Relaxed structures from a DFT study of antisite disorder in ZrSi (Cmcm); long-range order parameter 0.75, where 1 is ordered and 0 random

They can include metastable forms, forms that only their symmetry keeps from distorting, and reference structures, such as a clean host or a free molecule. Many lattices were held, and may come from another functional. Learned potentials proposed many of the starting structures, and made any amorphous part.

A periodic cell (96 Si and 96 Zr atoms), relaxed in PBEsol with the lattice free:
192
Lattice="13.0691 -4.9654 -0.0475 0.0984 0.1187 -15.1307 5.7046 15.1761 -0.1561" pbc="T T T"
Si 11.808 8.314 -14.825
Si 5.971 4.679 -14.587
Zr 5.786 13.945 -14.454
Si 13.36 0.83 -14.386
Si 12.609 3.122 -14.445
Zr 7.437 9.145 -14.397
Zr 14.993 9.064 -14.448
Si 13.179 11.221 -14.375
Si 11.266 -3.973 -14.275
Zr 11.327 -1.281 -14.258
Zr 7.54 -1.249 -14.262
Zr 1.955 3.527 -14.344
Si 15.345 6.473 -14.264
Si 9.59 11.16 -14.332
Si 2.03 0.843 -14.221
Si 9.426 0.891 -14.203
Si 5.602 11.244 -14.194
Si 5.701 0.976 -14.085
Zr 9.645 3.618 -14.061
Zr 3.206 6.102 -14.106
Zr 4.033 9.092 -14.091
Si 11 6.062 -13.985
Zr 4.04 -1.29 -13.948
Zr 8.108 6.431 -13.724
Si 4.486 3.779 -13.063
Zr 10.137 8.891 -12.981
Si 14.819 4.692 -12.844
Zr 13.168 6.96 -12.653
Si 16.908 9.561 -12.678
Zr 7.715 11.683 -12.551
Si 7.672 14.405 -12.561
Si 12.939 9.554 -12.526
Zr 13.174 -3.466 -12.416
Si 13.364 -0.705 -12.414
Zr 11.392 1.296 -12.394
Zr 5.436 6.354 -12.353
Zr 9.351 -3.424 -12.319
Si 9.386 -0.731 -12.321
Si 7.595 4.225 -12.298
Zr 11.426 11.815 -12.322
Zr 3.719 1.453 -12.163
Zr 7.629 1.533 -12.232
Zr 14.433 2.174 -12.244
Si 5.9 -0.662 -12.131
Zr 12.306 4.202 -12.072
Si 16.73 6.423 -12.036
Zr 10.077 5.782 -11.446
Si 9.791 3.1 -11.198
Zr 3.028 4.837 -11.101
Zr 6.945 8.597 -11.04
Zr 5.718 13.58 -10.991
Zr 3.815 8.628 -10.844
Si 5.714 10.842 -10.842
Si 14.634 5.868 -10.712
Si 9.337 8.073 -10.716
Zr 15.103 8.725 -10.749
Si 9.46 10.735 -10.735
Si 17.031 10.969 -10.713
Si 7.459 5.894 -10.559
Zr 11.382 -1.386 -10.466
Si 13.295 10.824 -10.498
Zr 9.442 13.761 -10.549
Si 1.808 0.573 -10.443
Si 13.308 0.591 -10.411
Si 9.432 0.719 -10.424
Si 5.653 0.88 -10.355
Zr 5.676 3.586 -10.379
Si 1.44 2.925 -10.315
Si 7.448 -2.021 -10.155
Zr 11.714 8.681 -10.097
Si 13.283 3.023 -9.965
Si 12.263 5.977 -9.804
Zr 16.698 6.398 -9.237
Si 10.497 4.319 -9.135
Si 15.197 4.207 -8.9
Zr 17.407 9.148 -8.77
Si 5.578 9.349 -8.756
Zr 7.459 11.587 -8.819
Zr 11.149 11.609 -8.789
Zr 9.606 -3.541 -8.689
Zr 11.298 1.637 -8.7
Zr 5.538 6.533 -8.726
Si 9.264 9.433 -8.688
Si 7.383 14.336 -8.683
Si 5.768 -0.768 -8.553
Si 9.246 -0.82 -8.587
Zr 3.578 1.641 -8.647
Zr 7.574 1.665 -8.602
Si 3.729 4.381 -8.552
Si 7.519 4.415 -8.551
Zr 13.123 -3.414 -8.53
Zr 14.968 1.509 -8.527
Zr 9.203 6.682 -8.51
Si 13.128 -0.675 -8.427
Si 13.277 9.862 -8.2
Si 13.082 7.237 -7.885
Zr 13.058 4.074 -7.432
Zr 15.406 8.611 -7.004
Si 15.2 5.916 -6.914
Zr 5.152 11.251 -6.895
Si 7.536 -0.23 -6.811
Si 5.468 1.055 -6.774
Zr 7.405 8.78 -6.759
Zr 11.059 8.765 -6.799
Si 9.281 11.047 -6.805
Zr 7.511 -2.743 -6.708
Zr 3.742 -1.341 -6.719
Zr 11.183 -1.312 -6.66
Si 9.549 1.084 -6.742
Zr 5.622 3.737 -6.659
Zr 9.36 3.797 -6.687
Si 7.371 6.002 -6.678
Si 11.137 5.968 -6.732
Zr 3.725 8.601 -6.723
Si 11.267 -4.136 -6.637
Si 1.937 0.904 -6.607
Si 13.019 1.048 -6.636
Si 3.776 5.894 -6.64
Zr 1.902 3.685 -6.538
Zr 5.86 13.984 -6.452
Zr 13.316 9.664 -5.407
Si 5.854 -0.719 -4.994
Zr 13.126 6.698 -4.968
Zr 11.833 4.081 -4.92
Si 14.702 4.354 -4.918
Si 5.58 9.478 -4.892
Si 9.313 9.458 -4.871
Zr 7.481 11.715 -4.887
Si 9.185 -0.68 -4.844
Si 13.06 -0.639 -4.763
Zr 14.892 1.621 -4.796
Zr 7.495 1.654 -4.845
Si 7.521 4.448 -4.762
Zr 9.344 6.664 -4.829
Si 16.848 9.503 -4.838
Zr 11.138 11.718 -4.849
Zr 13.128 -3.409 -4.724
Si 2.018 -0.623 -4.658
Zr 11.136 1.403 -4.655
Zr 3.805 1.623 -4.748
Si 3.818 4.38 -4.727
Zr 5.594 6.65 -4.749
Zr 16.711 6.68 -4.695
Zr 9.475 -3.371 -4.624
Zr 4.011 -1.348 -3.138
Zr 11.292 8.8 -3.06
Si 13.138 11.052 -3.099
Si 11.28 5.912 -3.028
Si 14.926 5.962 -2.95
Zr 3.728 8.812 -2.969
Zr 7.488 8.799 -2.957
Zr 14.962 8.797 -2.965
Si 5.649 11.016 -2.984
Si 9.344 11.015 -2.988
Zr 5.718 13.822 -2.986
Zr 11.137 -1.333 -2.909
Si 5.669 0.944 -2.877
Si 9.236 0.891 -2.854
Zr 1.935 3.662 -2.89
Zr 9.419 3.708 -2.894
Si 3.692 5.962 -2.862
Si 7.502 6.012 -2.864
Si 11.236 -4.098 -2.826
Zr 7.424 -1.329 -2.823
Si 1.97 0.907 -2.804
Si 13.161 0.864 -2.803
Zr 5.698 3.757 -2.817
Zr 13.292 3.571 -2.445
Zr 16.879 6.801 -1.185
Si 16.861 9.508 -1.158
Si 13.083 9.564 -1.179
Zr 11.244 11.761 -1.185
Zr 8.002 14.159 -1.181
Si 13.055 -0.796 -1.091
Si 15.523 2.437 -1.072
Zr 9.52 6.721 -1.139
Zr 13.147 6.652 -1.12
Si 5.554 9.517 -1.096
Zr 7.471 11.492 -1.06
Zr 13.12 -3.51 -1
Zr 9.277 -3.447 -0.988
Si 9.311 -0.703 -0.982
Zr 11.152 1.476 -1.012
Si 3.79 4.399 -0.973
Si 11.22 4.459 -0.973
Zr 5.562 6.745 -1.007
Si 9.53 9.444 -0.981
Si 5.515 -0.661 -0.941
Zr 3.817 1.602 -0.922
Zr 7.457 1.616 -0.882
Si 7.761 4.542 -0.888
Si 15.075 4.734 -0.873

A periodic cell (96 Si and 96 Zr atoms), relaxed in PBEsol with the lattice free:
192
Lattice="-12.824 5.1889 0.0206 -3.5202 -10.046 -11.8216 -3.513 -9.9273 11.7119" pbc="T T T"
Si -5.353 -9.653 -11.061
Zr -12.742 -6.421 -10.817
Zr -8.914 -6.517 -10.313
Zr -3.623 -8.321 -9.398
Si -5.262 -10.843 -9.127
Zr -7.058 -8.651 -9.084
Si -14.582 -5.636 -8.951
Zr -10.885 -8.46 -8.912
Si -10.98 -5.642 -8.758
Si -8.028 -6.511 -7.532
Zr -7.161 -11.452 -7.363
Si -8.823 -9.228 -7.175
Zr -16.381 -6.405 -7.16
Si -5.15 -9.221 -7.064
Zr -10.818 -11.121 -6.97
Si -16.344 -9.104 -6.986
Si -12.693 -9.058 -7.009
Zr -12.936 -6.289 -6.891
Si -7.067 -4.195 -6.903
Zr -15.037 -3.864 -6.931
Si -11.176 -4.071 -6.835
Zr -5.279 -6.459 -6.608
Zr -14.529 -1.044 -6.587
Si -12.878 -10.695 -5.223
Si -9.97 -9.041 -5.177
Si -8.399 -11.523 -4.993
Si -16.401 -10.566 -4.984
Zr -7.251 -8.463 -4.991
Si -7.407 -5.722 -5.004
Zr -5.533 -10.827 -4.929
Zr -14.366 -8.45 -4.886
Si -11.726 -7.633 -4.874
Si -11.116 -5.421 -4.921
Zr -9.158 -3.478 -4.906
Zr -6.358 -13.509 -4.804
Si -16.676 -7.506 -4.799
Si -14.828 -5.592 -4.816
Zr -5.483 -3.504 -4.842
Zr -12.931 -3.348 -4.754
Si -3.569 -5.65 -4.724
Si -12.725 -0.584 -4.717
Zr -3.656 -8.395 -4.587
Zr -10.952 -10.994 -3.59
Zr -8.734 -16.067 -3.419
Zr -9.77 -13.478 -3.397
Zr -9.316 -6.37 -3.186
Si -14.39 -14.052 -3.096
Zr -14.535 -11.186 -3.044
Zr -18.276 -11.14 -3.006
Zr -5.523 -6.45 -3.001
Si -16.454 -9.053 -2.944
Si -9.279 -9.128 -2.929
Si -7.337 -4.253 -2.918
Si -10.999 -4.092 -2.906
Zr -3.753 -1.47 -2.944
Zr -10.982 -1.379 -2.868
Zr -7.375 -1.399 -2.946
Si -12.665 0.946 -2.884
Si -5.366 -9.308 -2.829
Si -12.615 -8.954 -2.829
Zr -12.859 -6.213 -2.826
Si -3.717 -4.193 -2.817
Zr -14.621 -1.249 -2.826
Si -14.649 -4.063 -2.726
Zr -7.446 -11.199 -2.482
Si -7.297 -13.93 -2.425
Zr -16.36 -6.227 -2.431
Si -7.337 -8.451 -1.906
Zr -12.178 -13.157 -1.56
Zr -16.264 -13.39 -1.177
Si -9.971 -11.119 -1.164
Si -1.838 -0.857 -1.159
Zr -7.364 1.427 -1.089
Zr -7.017 -18.536 -1.039
Zr -13.951 -15.725 -1.022
Zr -10.455 -15.692 -0.967
Si -16.439 -10.651 -1.007
Si -12.667 -10.58 -0.982
Zr -14.585 -8.53 -0.978
Si -3.719 -5.816 -0.988
Zr -1.692 -3.58 -0.992
Zr -9.161 -3.411 -0.978
Si -12.778 -0.692 -0.989
Si -9.18 -0.657 -1.001
Si -5.604 -0.712 -1.03
Si -7.324 -15.781 -0.943
Zr -3.641 -8.517 -0.86
Zr -7.567 -6.07 -0.895
Si -10.855 -5.704 -0.911
Zr -12.754 -3.442 -0.91
Si -6.149 -3.225 -0.855
Zr -10.959 1.558 -0.898
Zr -10.88 -8.406 -0.831
Zr -5.275 -13.63 -0.684
Si -5.532 -10.75 -0.674
Zr -8.775 -13.287 -0.267
Si -8.906 -17.283 0.525
Zr -8.156 -9.874 0.462
Si -18.022 -14.21 0.77
Zr -13.981 -13.93 0.8
Si -17.754 -11.812 0.781
Si -3.663 -4.246 0.788
Zr -3.788 -1.527 0.802
Si -11.17 -13.92 0.948
Si -14.615 -4.11 0.936
Zr -7.404 -1.393 0.949
Zr -14.602 -1.325 0.919
Si -12.755 0.725 0.917
Zr -14.616 -11.2 1.023
Zr -12.832 -6.293 1.036
Si -7.436 -4.226 1.039
Si -10.936 -4.128 1.05
Zr -10.96 -1.378 0.954
Si -5.645 0.803 0.997
Si -9.127 0.86 0.959
Si -12.522 3.08 0.978
Si -12.802 -9.056 1.055
Si -5.544 -9.102 1.076
Zr -5.489 -6.377 1.087
Si -6.989 -14.513 1.248
Si -6.656 -12.111 1.223
Zr -16.442 -6.227 1.175
Zr -11.088 -11.246 1.254
Si -16.037 -8.904 1.303
Zr -9.245 -6.336 1.329
Zr -9.674 -15.612 2.338
Zr -5.409 -3.499 2.642
Zr -1.712 -3.563 2.698
Zr -16.327 -13.337 2.765
Si -3.562 -5.745 2.768
Si -5.546 -0.772 2.775
Zr -10.995 1.575 2.846
Zr -3.603 -8.489 2.897
Zr -12.783 -3.343 2.914
Si -12.779 -0.616 2.855
Si -9.197 -0.629 2.895
Zr -8.72 -13.087 3.038
Si -5.477 -10.666 3.013
Si -16.423 -10.571 3
Si -9.113 -10.427 2.965
Zr -11.038 -8.37 3.031
Si -11.068 -5.602 3.038
Si -14.616 -5.349 2.968
Zr -9.112 -3.386 3.013
Si -12.863 -10.607 3.088
Zr -7.25 -8.366 3.074
Si -14.743 -7.676 3.059
Si -7.264 -5.49 3.132
Si -7.025 -15.645 3.227
Zr -12.593 -13.459 3.239
Zr -5.203 -13.431 3.165
Si -3.631 -4.186 4.562
Zr -5.373 -6.472 4.721
Zr -14.568 -1.197 4.74
Zr -11.069 -1.268 4.805
Zr -10.905 -11.308 4.917
Si -5.382 -9.163 4.876
Si -9.188 -9.03 4.889
Zr -12.908 -6.295 4.924
Zr -9.14 -6.27 4.9
Zr -16.362 -6.139 4.946
Si -10.975 -4.035 4.888
Si -14.58 -3.899 4.877
Zr -14.597 -11.313 4.986
Zr -7.24 -11.294 4.971
Si -12.987 -9.066 4.973
Si -15.96 -8.947 5.033
Si -7.083 -14.045 5.061
Zr -6.16 -3.626 5.417
Si -3.524 -5.858 6.521
Zr -7.303 -8.41 6.612
Zr -3.565 -8.472 6.734
Si -7.25 -5.596 6.698
Zr -9.113 -3.358 6.73
Si -9.091 -10.639 6.835
Zr -10.938 -8.39 6.849
Si -10.969 -5.597 6.797
Si -14.566 -5.304 6.834
Zr -12.752 -3.275 6.819
Zr -5.228 -13.435 6.924
Si -12.73 -10.621 6.861
Si -5.415 -10.624 6.882
Si -14.76 -7.627 6.864
Zr -8.982 -6.281 8.531
Si -8.957 -9.067 8.716
Si -12.837 -9.049 8.726
Zr -16.333 -6.185 8.71
Zr -12.783 -6.242 8.709
Zr -5.638 -8.773 8.81
Si -14.596 -3.896 8.771
Si -14.57 -5.582 10.67
Zr -7.405 -8.518 10.943

A periodic cell (96 Si and 96 Zr atoms), relaxed in PBEsol with the lattice free:
192
Lattice="-1.7969 15.1879 0.0683 -0.0117 -0.0696 -15.5929 -14.4734 -0.0148 -0.0117" pbc="T T T"
Zr -10.848 8.71 -15.1
Zr -5.353 3.387 -14.877
Si -9.372 0.492 -14.738
Si -12.729 0.582 -14.704
Si -5.36 0.614 -14.71
Zr -9.072 3.29 -14.703
Zr -3.691 8.472 -14.703
Si -8.979 10.853 -14.714
Si -1.876 0.629 -14.559
Zr -12.646 3.486 -14.565
Si -5.578 10.684 -14.613
Zr -9.163 13.726 -14.575
Zr -1.845 3.493 -14.468
Si -7.372 5.505 -14.541
Si -3.669 5.633 -14.545
Si -14.401 5.71 -14.537
Zr -10.444 5.983 -14.515
Zr -7.482 8.413 -14.547
Zr -14.484 8.462 -14.497
Zr -5.471 13.616 -14.51
Si -1.832 10.678 -14.438
Zr -1.779 13.493 -14.305
Si -11.517 11.133 -14.119
Zr -12.864 13.516 -14.07
Si -7.399 1.27 -13.768
Si -13.944 10.939 -13.4
Zr -14.592 1.484 -12.759
Zr -3.72 1.352 -12.671
Zr -1.882 6.399 -12.662
Si -12.35 9.037 -12.711
Zr -10.967 1.406 -12.572
Si -3.83 4.023 -12.576
Si -10.732 4.146 -12.587
Si -14.491 4.208 -12.615
Zr -5.506 6.179 -12.625
Zr -12.603 6.381 -12.572
Zr -5.535 9.02 -12.563
Si -1.991 9.137 -12.61
Zr -9.55 9.245 -12.633
Zr -3.703 11.542 -12.6
Si -9.841 12.032 -12.601
Si -7.32 14.317 -12.55
Zr -7.227 11.557 -12.529
Si -3.581 14.364 -12.494
Si -14.713 14.63 -12.463
Zr -6.954 3.465 -12.437
Si -10.997 14.308 -12.384
Zr -8.794 6.26 -12.279
Si -14.745 12.34 -11.685
Zr -12.063 11.33 -11.335
Si -5.59 0.734 -10.751
Si -14.536 5.877 -10.764
Zr -14.412 8.638 -10.814
Si -1.914 0.79 -10.707
Si -13.035 0.923 -10.683
Zr -12.731 3.607 -10.671
Si -3.57 5.741 -10.688
Si -1.857 10.767 -10.709
Si -9.077 0.792 -10.65
Zr -1.796 3.533 -10.595
Si -10.849 5.696 -10.623
Si -5.436 10.881 -10.608
Zr -5.432 13.678 -10.623
Si -7.084 5.482 -10.537
Zr -3.611 8.55 -10.522
Zr -7.355 8.631 -10.458
Si -9.201 10.881 -10.528
Zr -9.168 13.679 -10.514
Zr -9.12 3.507 -10.4
Zr -12.988 14.009 -10.421
Zr -10.849 8.488 -10.342
Zr -5.175 3.407 -10.221
Zr -12.755 6.638 -8.907
Zr -14.507 11.594 -8.881
Si -15.228 14.364 -8.891
Si -3.202 14.413 -8.892
Zr -8.954 6.459 -8.786
Zr -5.32 6.592 -8.838
Si -1.767 9.289 -8.783
Si -12.704 9.56 -8.843
Zr -7.312 1.405 -8.661
Zr -11.197 1.478 -8.695
Si -14.323 2.212 -8.736
Si -10.942 4.272 -8.664
Si -14.439 4.547 -8.745
Zr -1.783 6.599 -8.665
Si -5.409 9.415 -8.674
Zr -7.25 11.638 -8.673
Zr -3.537 11.596 -8.748
Si -7.25 14.427 -8.691
Si -3.495 4.524 -8.612
Si -11.018 14.466 -8.616
Si -3.399 2.131 -8.456
Si -7.18 4.163 -8.54
Si -9.035 9.431 -8.548
Zr -10.879 11.706 -8.521
Si -1.431 0.94 -7.175
Zr -13.159 13.823 -7.046
Si -1.731 10.707 -6.904
Si -1.596 13.033 -6.926
Zr -5.357 13.727 -6.94
Si -13.12 0.847 -6.785
Si -5.208 0.753 -6.809
Zr -1.724 3.71 -6.843
Zr -10.943 6.117 -6.779
Zr -14.452 8.66 -6.844
Si -12.749 10.951 -6.828
Si -5.351 10.981 -6.816
Si -9.21 0.712 -6.729
Zr -5.215 3.495 -6.656
Zr -12.761 3.636 -6.717
Zr -9.105 3.577 -6.73
Si -14.357 5.923 -6.742
Zr -7.004 6.039 -6.692
Si -3.751 5.984 -6.699
Zr -3.621 8.723 -6.75
Zr -10.855 8.909 -6.716
Zr -7.179 8.895 -6.703
Si -9.016 11.038 -6.682
Zr -9.118 13.759 -6.716
Zr -3.442 11.859 -5.188
Si -3.272 2.124 -5.006
Zr -14.451 11.713 -4.99
Si -3.915 14.772 -4.966
Zr -7.272 1.369 -4.898
Zr -11.017 1.654 -4.915
Si -7.164 4.114 -4.851
Zr -1.779 6.686 -4.903
Si -12.765 9.294 -4.902
Si -14.629 4.386 -4.76
Si -10.916 4.363 -4.794
Si -3.381 4.532 -4.779
Si -8.941 9.382 -4.803
Si -1.781 9.535 -4.809
Zr -10.946 11.46 -4.761
Zr -7.104 11.654 -4.841
Si -7.201 14.372 -4.849
Zr -0.268 1.636 -4.716
Zr -8.992 6.476 -4.705
Si -5.388 9.486 -4.703
Si -14.38 14.632 -4.737
Zr -12.771 6.542 -4.622
Zr -5.294 6.651 -4.497
Zr -11.671 14.175 -4.508
Si -1.943 13.814 -3.98
Si -7.464 7.915 -3.174
Si -5.325 0.723 -3.013
Si -9.07 0.863 -2.961
Zr -5.178 3.452 -2.984
Zr -10.844 8.579 -2.98
Si -8.918 10.963 -2.982
Si -4.907 11.124 -2.97
Si -12.761 1.093 -2.917
Si -2.196 2.814 -2.878
Zr -9.06 3.571 -2.945
Zr -12.741 3.71 -2.863
Si -7.115 5.514 -2.928
Si -10.852 5.825 -2.855
Zr -14.583 8.548 -2.919
Zr -3.456 8.698 -2.876
Si -12.835 10.492 -2.899
Zr -9.052 13.74 -2.919
Si -1.741 0.444 -2.776
Si -14.623 5.845 -2.799
Si -3.391 5.902 -2.781
Zr -5.382 13.722 -2.81
Zr -1.78 11.489 -2.722
Si -13.106 12.716 -2.748
Zr -5.956 9.137 -1.446
Zr -14.994 14.117 -1.437
Zr -8.836 6.516 -1.189
Si -8.764 9.314 -1.215
Zr -10.842 11.356 -1.171
Zr -11.547 14.112 -1.161
Zr -7.266 1.366 -1.059
Zr -3.558 1.368 -0.965
Zr -10.962 1.57 -1.042
Si -7.215 4.116 -1.03
Si -3.365 4.211 -0.993
Zr -12.665 6.444 -0.966
Si -12.809 9.1 -1.034
Zr -7.216 11.725 -0.99
Si -7.258 14.394 -0.958
Zr -14.588 1.59 -0.915
Si -14.589 4.297 -0.895
Si -10.841 4.308 -0.938
Zr -5.402 6.301 -0.918
Si -1.78 9.403 -0.891
Zr -1.792 6.573 -0.756
Si -3.404 14.244 -0.79
Zr -3.659 11.52 -0.625
Zr -14.155 11.336 -0.46
